Relaxed structures: Sr2AlTaO6

In Sr2AlTaO6, one Ta atom in 4 was replaced by V or In. All runs used one cell of 40 atoms, in which the atoms and the lattice relaxed.

V substituting for Ta in Sr2AlTaO6 (Fm-3m), 1 in 4, relaxed in r2SCAN (VASP):
{"group": "Pm-3m", "cell": {"a": 7.749}, "sites": [["Al", "1a", 0, 0, 0], ["Al", "3c", 0, 0.5, 0.5], ["O", "6e", 0, 0, 0.2459], ["O", "6f", 0.2549, 0.5, 0.5], ["O", "12h", 0, 0.2563, 0.5], ["Sr", "8g", 0.2538, 0.2538, 0.2538], ["Ta", "3d", 0, 0, 0.5], ["V", "1b", 0.5, 0.5, 0.5]]}

V substituting for Ta in Sr2AlTaO6 (Fm-3m), 1 in 4, relaxed in PBEsol (VASP):
{"group": "Pm-3m", "cell": {"a": 7.732}, "sites": [["Al", "1a", 0, 0, 0], ["Al", "3c", 0, 0.5, 0.5], ["O", "6e", 0, 0, 0.2458], ["O", "6f", 0.255, 0.5, 0.5], ["O", "12h", 0, 0.2562, 0.5], ["Sr", "8g", 0.2539, 0.2539, 0.2539], ["Ta", "3d", 0, 0, 0.5], ["V", "1b", 0.5, 0.5, 0.5]]}

In substituting for Ta in Sr2AlTaO6 (Fm-3m), 1 in 4, spin-polarized, relaxed in r2SCAN (VASP):
{"group": "Pm-3m", "cell": {"a": 7.844}, "sites": [["Al", "1a", 0, 0, 0], ["Al", "3c", 0, 0.5, 0.5], ["In", "1b", 0.5, 0.5, 0.5], ["O", "6e", 0, 0, 0.2458], ["O", "6f", 0.2316, 0.5, 0.5], ["O", "12h", 0, 0.2527, 0.5], ["Sr", "8g", 0.2532, 0.2532, 0.2532], ["Ta", "3d", 0, 0, 0.5]]}

In substituting for Ta in Sr2AlTaO6 (Fm-3m), 1 in 4, spin-polarized, relaxed in PBEsol (VASP) (doubtful):
{"group": "Pm-3m", "cell": {"a": 7.827}, "sites": [["Al", "1a", 0, 0, 0], ["Al", "3c", 0, 0.5, 0.5], ["In", "1b", 0.5, 0.5, 0.5], ["O", "6e", 0, 0, 0.2458], ["O", "6f", 0.2321, 0.5, 0.5], ["O", "12h", 0, 0.2528, 0.5], ["Sr", "8g", 0.2536, 0.2536, 0.2536], ["Ta", "3d", 0, 0, 0.5]]}
